Relaxed structures: amorphous Zn79Sn21 oxide

A learned potential made each cell by melting and quenching, and DFT then relaxed it at 0 K.

A cell of the glass, with its volume free (O53Sn9Zn35), relaxed in r2SCAN+rVV10:
97
Lattice="10.4844 0 0 0 10.4844 0 0 0 10.4844" pbc="T T T"
Zn 9.344 9.478 0.188
O 5.022 10.281 0.211
O 3.185 1.736 0.369
Zn 2.096 3.354 0.428
O 3.335 4.764 0.426
O 7.473 5.411 0.648
Zn 1.06 6.607 0.73
O 5.899 2.801 0.838
O 7.689 8.793 0.753
Zn 10.428 1.658 0.996
O 10.42 8.189 1.022
Zn 4.445 8.659 1.215
Zn 1.609 9.331 1.152
O 10.098 5.453 1.311
O 8.979 2.837 1.487
Zn 8.717 6.966 1.465
Zn 3.964 6.136 1.61
Sn 4.826 1.373 1.682
O 2.625 7.658 1.734
Zn 6.477 4.275 1.971
O 0.8 0.309 2.138
O 1.262 2.942 2.194
O 3.504 0.075 2.667
Zn 10.188 3.995 2.741
Zn 7.323 9.262 2.685
O 5.203 5.476 2.848
O 5.492 8.525 2.82
O 6.16 0.842 3.128
O 3.914 2.65 3.181
O 7.906 7.307 3.188
Sn 2.193 1.511 3.255
Zn 8.037 1.724 3.254
O 7.033 3.469 3.64
Zn 2.312 7.805 3.647
Zn 10.444 9.86 3.649
Zn 6.1 6.921 3.829
O 8.593 10.298 3.805
Zn 3.933 4.472 3.931
O 9.952 5.24 4.213
O 0.513 8.144 4.247
Zn 4.908 9.806 4.187
O 9.54 2.562 4.305
O 2.694 5.909 4.32
Zn 9.331 7.066 4.383
Zn 5.677 2.424 4.63
Zn 8.343 4.293 4.749
O 1.294 0.573 4.834
O 3.41 8.73 4.998
Zn 1.161 5.005 5.098
O 1.839 3.101 5.394
O 4.224 1.176 5.73
O 5.534 6.784 5.659
Sn 0.135 1.975 5.839
O 4.6 3.906 5.752
Zn 3.552 6.876 5.794
O 6.329 9.66 5.811
Zn 8.317 9.783 5.757
Zn 0.428 7.927 6.245
O 8.957 7.97 6.168
Zn 2.766 10.134 6.17
O 6.962 2.146 6.257
O 7.744 5.114 6.415
Zn 5.819 5.134 6.643
O 0.932 6.1 6.679
Sn 3.325 2.757 6.823
O 9.609 0.594 6.923
Sn 5.833 0.695 7.057
O 10.124 3.426 7.131
Zn 5.579 8.167 7.084
Zn 8.109 3.432 7.25
O 1.401 9.169 7.247
Zn 8.332 6.703 7.504
O 3.783 7.087 7.714
O 2.217 1.275 7.786
O 4.434 9.837 7.855
O 2.645 4.216 8.066
Sn 0.655 4.891 8.234
Zn 0.667 0.078 8.343
O 4.747 2.058 8.321
O 7.088 0.225 8.543
O 6.902 7.702 8.484
Zn 8.652 1.271 8.65
O 5.532 4.922 8.648
Zn 2.344 8.125 8.554
O 9.347 5.64 8.882
O 7.947 3.053 9.16
Sn 3.693 5.67 9.162
Sn 3.586 0.531 9.302
O 1.704 6.404 9.388
Zn 5.952 3.16 9.468
Zn 6.573 9.293 9.719
O 0.441 3.579 9.847
Zn 6.471 6.391 9.821
O 2.211 9.625 9.819
O 10.015 0.555 9.862
Sn 9.042 4.266 10.444
O 4.712 7.072 10.441

A cell of the glass, with its volume free (O56Sn10Zn36), relaxed in r2SCAN+rVV10:
102
Lattice="10.8501 0 0 0 10.8501 0 0 0 10.8501" pbc="T T T"
Zn 8.967 6.517 0.047
Sn 10.577 9.4 0.208
O 4.213 0.928 0.367
Zn 5.47 10.261 0.391
O 8.303 2.797 0.451
O 4.624 8.442 0.486
O 0.608 4.128 0.552
O 4.48 4.01 0.706
Zn 6.557 4.088 0.701
Zn 2.233 0.491 0.852
O 2.843 6.049 0.874
Zn 9.682 3.686 1.439
Zn 7.639 1.306 1.458
Sn 2.832 8.064 1.462
O 2.283 2.182 1.749
O 9.224 5.596 1.665
Zn 5.857 7.616 1.722
O 6.796 10.435 1.729
Sn 4.256 2.352 1.94
Zn 1.211 5.393 1.925
O 6.342 5.651 1.953
O 9.993 9.119 2.042
O 6.245 2.548 2.116
O 2.401 9.936 2.22
Zn 4.372 5.386 2.39
O 7.604 7.904 2.403
O 1.365 7.211 2.657
O 8.912 0.668 2.778
O 4.098 7.315 2.965
Sn 8.205 9.69 3.052
Zn 1.413 2.853 3.246
O 10.311 3.26 3.207
Sn 7.996 6.088 3.194
O 4.169 0.887 3.347
O 4.327 3.815 3.547
Zn 0.06 8.256 3.563
O 1.705 4.71 3.739
Zn 9.94 1.56 3.974
Zn 6.224 3.281 3.956
Sn 2.631 10.658 4.115
O 7.681 4.448 4.32
O 9.788 6.426 4.308
Zn 2.581 7.035 4.269
Zn 5.64 0.406 4.438
O 1.138 1.175 4.493
Zn 10.633 4.694 4.502
O 1.737 8.941 4.743
O 9.562 9.08 4.746
O 7.035 10.053 4.696
O 7.231 7.113 4.995
Zn 3.306 4.214 5.21
O 6.185 2.017 5.436
O 3.994 10.54 5.641
O 9.592 1.496 5.863
Zn 6.808 5.321 5.861
O 2.778 6.087 5.913
Zn 6.5 8.722 5.949
Sn 9.073 7.35 6.034
O 2.712 2.602 6.213
Zn 9.449 10.393 6.247
O 0.223 4.005 6.286
Zn 7.78 1.988 6.382
Sn 0.777 2.04 6.511
O 5.1 4.776 6.463
Zn 1.073 8.929 6.526
Zn 4.19 1.446 6.676
Zn 1.129 5.643 6.818
O 0.047 7.29 6.892
O 8.279 5.79 7.043
Zn 4.256 6.479 7.1
O 5.225 8.175 7.236
O 8.347 8.983 7.153
O 0.386 0.009 7.263
Zn 3.892 9.53 7.408
O 5.483 1.858 8.117
Zn 5.26 3.791 8.099
O 2.187 8.655 8.069
O 8.28 1.613 8.25
O 3.315 0.338 8.263
O 0.34 2.378 8.559
Zn 6.729 0.558 8.71
Zn 7.57 5.777 8.763
O 1.564 5.567 8.906
Zn 1.711 10.411 8.864
Zn 10.027 0.837 9.004
O 3.377 3.467 8.982
O 4.417 6.346 9.059
Zn 1.035 7.474 9.145
Zn 8.168 8.876 9.147
Zn 8.141 3.145 9.404
Zn 3.971 1.693 9.47
Sn 0.293 4.131 9.469
O 6.553 4.279 9.499
O 9.31 4.802 9.52
Zn 5.475 7.934 9.451
O 6.237 9.806 9.454
O 10.065 7.79 9.909
O 7.338 7.261 9.955
O 9.11 10.361 10.039
Sn 3.427 5.043 10.132
O 0.801 0.205 10.449
O 1.574 8.504 10.822

A cell of the glass, with its volume free (O53Sn9Zn35), relaxed in r2SCAN+rVV10:
97
Lattice="10.6251 0 0 0 10.6251 0 0 0 10.6251" pbc="T T T"
O 3.568 9.529 0.127
Sn 3.359 7.475 0.245
O 10.276 4.107 0.299
O 2.106 2.344 0.483
Zn 0.421 8.901 0.537
Sn 0.081 2.066 0.635
Zn 2.634 0.388 0.72
O 5.409 7.18 0.682
Zn 5.402 5.132 1.009
O 3.275 5.462 1.024
O 0.724 0.077 1.185
O 4.534 3.147 1.157
O 9.7 7.512 1.293
O 7.579 9.281 1.26
Zn 5.207 1.33 1.438
Zn 10.342 5.608 1.548
Zn 7.369 2.957 1.673
O 9.111 1.908 1.799
O 6.971 4.801 1.986
Zn 6.13 8.264 2.059
Zn 8.105 0.232 2.185
O 2.978 7.808 2.25
Zn 2.912 2.616 2.384
O 3.627 0.756 2.462
O 6.678 1.46 2.766
O 0.981 5.661 2.958
Sn 2.885 5.903 3.045
Zn 9.399 8.191 3.142
Zn 0.669 0.149 3.214
O 0.898 2.133 3.227
O 9.3 4.703 3.186
Zn 3.409 9.483 3.157
O 5.331 9.338 3.448
Zn 9.696 2.837 3.486
O 7.535 7.451 3.491
O 9.437 10.142 3.477
O 3.125 3.948 3.752
Sn 7.543 5.46 3.803
Zn 5.501 0.545 4.06
O 1.919 9.872 4.364
O 5.703 5.322 4.483
Zn 10.573 5.65 4.648
O 10.525 7.63 4.644
Zn 6.545 8.498 4.782
Zn 1.738 2.84 4.867
Zn 4.686 3.727 4.91
O 3.134 6.709 4.871
Zn 1.78 8.032 5.099
Zn 9.009 0.27 5.208
O 8.814 2.262 5.16
O 5.101 1.908 5.365
O 7.062 10.477 5.484
O 8.603 5.373 5.595
O 0.693 4.221 5.838
Zn 6.998 1.939 5.875
Zn 4.862 6.396 5.967
Zn 1.531 0.011 6.227
O 2.303 1.733 6.342
O 5.303 8.303 6.293
Zn 9.967 8.506 6.292
Zn 9.424 3.626 6.367
O 4.066 4.629 6.585
O 8.051 8.173 6.625
O 10.228 10.415 6.623
Zn 2.238 4.535 6.954
O 1.926 8.817 7.021
Zn 4.052 1.512 7.082
Sn 6.711 9.536 7.318
O 10.343 6.951 7.44
O 6.837 2.963 7.468
O 6.45 6.006 7.462
Sn 8.442 6.256 7.455
Zn 3.775 8.778 7.484
Zn 5.512 4.309 7.83
O 4.92 10.441 7.863
O 9.253 4.408 8.112
O 7.721 0.471 8.163
Zn 9.665 0.275 8.476
Zn 1.027 7.806 8.496
O 4.464 2.367 8.83
Zn 0.253 3.776 8.944
O 2.055 4.306 8.857
O 3.934 7.475 8.913
Sn 6.512 1.852 9.097
Zn 5.751 6.756 9.158
O 6.698 8.618 9.176
O 10.438 1.823 9.313
O 8.172 6.401 9.602
O 9.823 9.24 9.559
O 5.051 4.894 9.667
Zn 5.192 9.738 9.845
Zn 8.49 4.523 10.003
Sn 3.48 3.68 10.116
O 1.437 7.54 10.308
O 7.393 3.066 10.368
Sn 8.346 8.22 10.418
O 6.098 0.617 10.574

A cell of the glass, with its volume free (O56Sn10Zn36), relaxed in r2SCAN+rVV10:
102
Lattice="10.7659 0 0 0 10.7659 0 0 0 10.7659" pbc="T T T"
O 5.341 3.016 0.098
Sn 2.371 6.975 0.246
O 4.197 7.829 0.157
O 3.91 0.355 0.332
O 8.096 3.606 0.25
Zn 2.001 3.89 0.316
Sn 0.827 0.979 0.448
Zn 9.904 8.159 0.485
O 5.81 5.716 0.559
Zn 9.882 4.172 0.658
O 6.997 0.324 0.787
Zn 8.36 1.687 0.946
Zn 5.22 1.382 1.27
Zn 3.818 9.501 1.298
Sn 6.49 4.107 1.432
O 2.1 8.631 1.451
O 1.561 2.413 1.625
O 1.937 5.616 1.625
Zn 5.757 7.311 1.568
O 7.544 7.997 1.808
O 0.069 0.011 2.137
O 10.481 7.786 2.209
Zn 7.079 9.805 2.265
O 10.225 4.56 2.414
O 5.664 2.751 2.697
O 4.741 8.582 2.846
O 8.441 2.018 2.916
O 7.507 4.986 2.904
Sn 0.562 6.035 3.097
Sn 1.15 9.265 3.081
O 5.814 0.194 3.248
Zn 8.772 7.726 3.3
Zn 1.871 1.752 3.423
O 2.735 10.553 3.515
Zn 8.96 3.899 3.677
O 4.568 5.63 3.706
O 8.452 9.726 3.695
Zn 3.621 7.236 3.814
Sn 9.619 0.628 3.852
O 1.709 7.552 4.022
Sn 6.408 1.808 4.332
Zn 6.317 5.208 4.357
O 3.154 2.545 4.534
Zn 3.353 4.425 4.487
Sn 4.506 10.013 4.468
O 0.21 1.885 4.608
O 1.503 5.051 4.576
O 9.924 6.746 4.562
O 0.154 9.973 4.707
O 8.101 1.02 5.387
O 6.638 3.417 5.483
O 9.346 4.257 5.533
O 3.724 8.414 5.482
O 4.967 0.973 5.635
Zn 7.83 9.703 5.581
Zn 0.48 3.98 5.819
Zn 1.02 6.845 5.836
O 6 9.385 5.893
O 6.731 6.187 5.962
Zn 8.742 6.151 6.119
Zn 5.413 7.566 6.348
Zn 10.314 9.125 6.316
Zn 0.658 0.977 6.368
Zn 8.367 2.816 6.389
Sn 3.429 2.173 6.489
O 3.899 4.172 6.569
O 8.659 8.258 6.57
Zn 5.726 4.768 6.922
O 2.45 0.383 7.001
O 1.423 2.75 6.967
Zn 2.758 9.182 6.984
O 1.072 8.319 7.221
O 1.085 5.512 7.251
Zn 5.831 10.352 7.638
O 10.28 10.723 7.563
Zn 2.926 5.438 7.786
O 4.522 6.592 7.821
O 9.246 2.888 8.107
O 4.347 1.805 8.291
O 8.929 6 8.276
Zn 8.202 7.784 8.439
O 4.069 9.658 8.415
O 7.099 0.751 8.621
Zn 9.063 0.99 8.62
Zn 0.452 3.03 8.616
O 6.33 4.17 8.623
Zn 0.059 5.994 8.804
O 6.595 8.723 8.854
Zn 0.261 9.238 8.877
Zn 8.225 4.33 9.017
Zn 4.866 7.951 9.146
Sn 3.101 0.514 9.207
Zn 6.045 2.287 9.161
O 1.849 2.096 9.763
Zn 4.908 4.86 9.827
O 9.194 9.021 9.773
O 3 5.269 9.886
O 0.287 4.392 10.006
O 0.676 7.4 10.023
Zn 7.423 10.015 10.031
O 1.487 10.259 10
O 9.793 1.337 10.491

A cell of the glass, with its volume free (O53Sn9Zn35), relaxed in r2SCAN+rVV10:
97
Lattice="10.687 0 0 0 10.687 0 0 0 10.687" pbc="T T T"
O 1.259 9.42 0.011
Zn 8.779 10.461 0.048
Zn 5.685 0.358 0.325
Zn 0.851 4.114 0.297
Zn 7.452 2.726 0.517
O 7.382 6.676 0.673
O 4.45 7.545 0.739
O 3.966 10.27 0.833
O 5.528 2.173 0.898
Zn 3.118 6.035 0.997
O 10.594 5.772 1.212
O 8.464 1.273 1.439
O 8.268 4.258 1.378
O 9.405 9.41 1.617
Zn 7.975 8.171 1.651
O 6.673 9.78 1.695
O 0.334 2.97 1.817
Zn 0.618 9.04 1.806
Zn 5.013 8.858 2.057
Zn 6.847 5.4 2.17
Zn 10.411 1.199 2.265
Zn 3.023 0.127 2.448
O 2.029 7.822 2.452
Zn 5.143 2.508 2.75
Zn 9.711 4.231 2.715
Zn 1.969 3.33 2.765
O 2.778 5.091 2.776
Zn 1.051 6.226 2.763
O 1.152 10.65 2.912
Sn 7.649 0.287 3.026
O 3.328 1.959 2.991
O 7.677 6.953 3.226
O 5.84 4.255 3.374
O 4.195 9.631 3.596
O 9.396 0.725 3.976
O 6.309 1.473 3.994
O 10.411 5.644 4.021
Zn 3.208 7.952 4.05
Zn 4.195 4.926 4.239
Zn 9.302 7.242 4.151
O 7.087 9.574 4.439
O 1.09 2.783 4.522
O 8.841 3.469 4.527
Zn 6.464 7.63 4.562
Zn 0.843 9.818 4.649
O 4.644 6.765 4.676
Zn 2.619 1.649 4.832
Zn 6.938 3.316 4.763
O 10.041 8.663 5.086
Zn 5.312 10.39 5.058
Sn 10.088 2.028 5.439
O 2.123 8.537 5.538
O 3.6 3.447 5.589
Zn 9.505 4.949 5.645
Zn 8.534 9.82 5.639
O 3.699 0.655 6.034
Zn 1.757 4.063 6.03
O 0.715 0.517 6.157
O 7.19 6.772 6.182
Zn 0.822 7.433 6.511
O 5.101 8.882 6.468
O 6.308 3.494 6.6
Zn 5.195 6.876 6.647
O 8.885 0.933 6.66
O 10.573 3.547 6.699
Sn 4.762 2.205 6.833
O 9.868 6.367 6.907
Zn 3.096 9.499 6.905
O 6.148 0.716 7.14
O 1.763 5.604 7.225
O 8.56 9.201 7.513
Sn 10.317 10.374 7.723
Sn 8.24 7.216 7.853
O 0.933 8.89 7.928
Zn 0.071 4.959 8.074
O 4.796 5.728 8.075
Sn 5.94 9.667 8.158
Zn 7.879 1.358 8.308
O 4.465 2.938 8.631
Sn 6.171 4.27 8.586
O 3.941 9.64 8.727
Zn 2.998 5.506 8.757
O 7.804 5.455 8.784
O 6.497 7.881 8.798
O 9.686 0.634 9.3
O 7.351 2.83 9.31
O 9.463 7.314 9.566
Zn 0.545 7.9 9.641
O 10.176 4.276 9.677
O 6.951 10.596 9.658
O 2.336 7.038 9.878
Zn 5.788 6.718 10.176
Sn 3.125 8.849 10.375
O 2.7 4.418 10.525
O 5.587 4.8 10.521
Zn 4.281 3.308 10.618
Sn 8.965 5.599 10.6

A cell of the glass, with its volume free (O56Sn10Zn36), relaxed in r2SCAN+rVV10:
102
Lattice="10.7804 0 0 0 10.7804 0 0 0 10.7804" pbc="T T T"
O 3.496 4.378 0.447
O 1.243 6.716 0.357
O 6.698 9.133 0.384
Sn 2.526 0.325 0.87
Zn 7.491 4.683 0.97
Zn 3.006 7.626 1.005
O 9.449 5.188 1.109
Zn 10.091 6.997 1.063
O 6.567 2.649 1.16
Sn 1.711 4.954 1.222
Zn 4.563 2.493 1.258
O 6.044 5.968 1.297
Zn 8.419 9.523 1.509
Zn 5.74 10.16 1.667
O 10.262 10.094 1.847
O 4.298 0.538 1.873
O 2.625 9.306 1.899
O 1.44 1.451 2.064
O 2.866 6.235 2.444
Zn 10.41 1.056 2.526
Zn 4.508 5.092 2.498
Zn 0.871 8.994 2.547
O 7.246 0.177 2.823
Zn 6.536 6.968 2.895
O 0.07 7.24 2.905
Sn 7.357 2.243 2.983
O 3.861 3.267 2.962
O 0.858 4.418 2.965
O 8.081 8.157 3.037
O 7.651 4.334 3.081
Zn 9.608 4.654 3.093
O 5.407 8.849 3.23
O 9.328 2.322 3.371
Zn 2.007 2.77 3.408
Zn 3.716 9.905 3.566
Zn 1.519 6.119 3.875
O 5.335 5.913 4.062
Sn 9.66 7.95 4.431
Sn 7 9.506 4.413
O 0.743 9.239 4.473
O 6.307 2.579 4.618
O 3.298 0.667 4.687
Zn 4.311 2.386 4.781
Zn 6.647 4.632 4.772
O 9.401 5.923 4.76
O 0.886 2.111 4.864
Zn 4.683 7.451 5.049
O 8.899 9.71 5.032
Zn 1.401 0.303 5.055
O 3.331 8.814 5.315
Zn 9.798 2.465 5.402
O 6.741 7.729 5.483
O 1.529 6.379 5.759
O 6.088 10.506 5.773
O 3.283 3.916 5.858
Sn 1.524 8.466 6.258
Zn 4.238 10.643 6.288
Zn 6.834 1.441 6.365
O 8.703 1.43 6.522
Zn 1.593 3.091 6.457
O 10.312 7.831 6.455
O 10.547 3.895 6.554
O 6.471 4.792 6.711
Zn 3.074 5.646 6.748
Sn 10.172 5.797 6.671
Zn 9.566 10.479 6.747
O 4.974 1.83 6.771
O 0.837 10.377 6.824
Zn 4.861 3.726 7.089
O 4.474 6.965 7.057
Sn 6.479 6.942 7.324
O 8.387 6.335 7.655
O 1.871 2.141 8.105
O 2.076 8.151 8.127
O 3.765 10.423 8.171
Zn 1.87 0.175 8.376
Zn 7.42 4.552 8.426
O 9.098 9.567 8.403
Zn 4.031 8.503 8.522
O 6.231 8.626 8.477
O 2.661 5.183 8.634
Zn 4.711 1.324 8.723
O 10.589 5.966 8.719
Zn 9.412 7.644 8.816
O 4.655 3.453 8.991
O 6.567 0.952 9.056
O 6.255 5.992 9.2
Zn 1.557 6.699 9.213
Sn 7.403 9.978 9.389
Sn 2.64 3.31 9.496
Zn 4.442 5.456 9.681
O 8.248 3.753 9.892
Zn 10.026 4.536 10.037
O 4.077 7.455 10.243
O 1.338 10.461 10.192
Zn 7.644 1.984 10.333
O 3.461 1.675 10.472
Zn 10.286 10.079 10.464
O 0.937 3.716 10.6
Zn 6.042 7.362 10.64
O 8.586 0.305 10.724
O 9.355 8.276 10.684
